Relaxed crystal structures

Ir2SiS3 (P21), relaxed in r2SCAN+rVV10:
{"group": "P2_1", "cell": {"a": 5.682, "b": 5.677, "c": 5.71, "beta": 92.3}, "sites": [["Ir", "2a", -0.0046, 0, 0.7527], ["Ir", "2a", 0.4972, 0.0008, 0.2465], ["Si", "2a", 0.391, 0.3863, 0.132], ["S", "2a", 0.611, 0.6096, 0.3655], ["S", "2a", 0.1203, 0.614, 0.6401], ["S", "2a", 0.8782, 0.3834, 0.8665]]}

Mg2ZnS3 (P-3m1), relaxed in r2SCAN+rVV10:
{"group": "P-3m1", "cell": {"a": 3.638, "c": 8.896}, "sites": [["Zn", "1a", 0, 0, 0], ["Mg", "2d", "1/3", "2/3", 0.3312], ["S", "1b", 0, 0, 0.5], ["S", "2d", "1/3", "2/3", 0.8394]]}

Mg2ZnS3 (C2/m), relaxed in r2SCAN+rVV10:
{"group": "C2/m", "cell": {"a": 6.3, "b": 10.916, "c": 6.296, "beta": 109.45}, "sites": [["Zn", "4g", 0, 0.1668, 0], ["Mg", "2b", 0, 0.5, 0], ["Mg", "2c", 0, 0, 0.5], ["Mg", "4h", 0, 0.667, 0.5], ["S", "4i", 0.2449, 0, 0.2465], ["S", "8j", 0.2507, 0.3314, 0.2446]]}
